Relaxed structures from a DFT study of a free-standing (110) film of 8 cation layers cut from polar orthorhombic (Pca21) Hf0.5Zr0.5O2; polar axis c, Hf and Zr in alternate planes, with 3 H2O taken up on each face per 37 Å² cell

They can include metastable forms, forms that only their symmetry keeps from distorting, and reference structures, such as a clean host or a free molecule. Many lattices were held, and may come from another functional. Learned potentials proposed many of the starting structures, and made any amorphous part.

A film (12 H, 8 Hf, 38 O and 8 Zr atoms), relaxed in r2SCAN+rVV10:
66
Lattice="5.0607 0 0 0 7.2744 0 0 0 31.8" pbc="T T F"
H 1.047 7.146 7.015
H 2.203 2.938 7.118
H 0.275 1.95 7.671
O 0.776 0.348 7.801
O 0.086 2.928 7.771
H 4.123 3.022 7.824
O 2.651 3.049 7.96
H 3.131 1.387 8.65
H 4.301 5.363 8.555
O 4.969 5.288 9.248
O 3.154 0.712 9.353
Zr 1.301 3.56 9.546
O 2.375 5.379 9.663
Hf 1.251 7.076 9.718
O 0.623 1.73 10.22
O 3.096 3.208 10.626
Hf 3.743 5.199 11.187
Zr 3.818 1.459 11.309
O 5.049 6.836 11.42
O 0.488 4.099 11.499
O 2.532 7.073 11.563
O 5.053 1.759 12.982
O 3.013 4.668 12.98
O 2.52 1.93 13.114
Zr 1.25 0.048 13.222
Hf 1.225 3.576 13.332
O 0.525 5.518 13.849
O 3.07 7.04 14.31
Hf 3.765 1.715 14.815
Zr 3.761 5.236 14.945
O 5.027 3.379 15.049
O 0.515 0.628 15.173
O 2.497 3.531 15.184
O 3.046 1.176 16.628
O 5.027 5.548 16.617
O 2.497 5.699 16.751
Zr 1.23 3.843 16.856
Hf 1.236 0.089 16.985
O 0.54 2.039 17.49
O 3.057 3.56 17.95
Hf 3.755 5.502 18.47
Zr 3.781 1.757 18.579
O 5.051 7.148 18.686
O 2.525 0.044 18.819
O 0.483 4.41 18.822
O 0.001 2.003 20.24
O 3.017 4.977 20.303
O 2.519 2.239 20.38
Zr 1.289 0.34 20.491
Hf 1.213 3.877 20.615
O 0.564 5.867 21.173
O 3.151 0.07 21.581
Hf 3.781 1.999 22.082
O 4.905 3.696 22.139
Zr 3.831 5.514 22.256
O 0.624 1.089 22.449
O 2.438 3.786 22.553
H 0.601 0.413 23.151
H 1.774 3.71 23.249
O 0.123 6.026 23.84
O 3.306 1.453 24.001
H 1.595 6.052 23.978
O 2.618 6.145 24.031
H 2.807 7.123 24.13
H 4.735 6.132 24.684
H 3.613 1.91 24.785
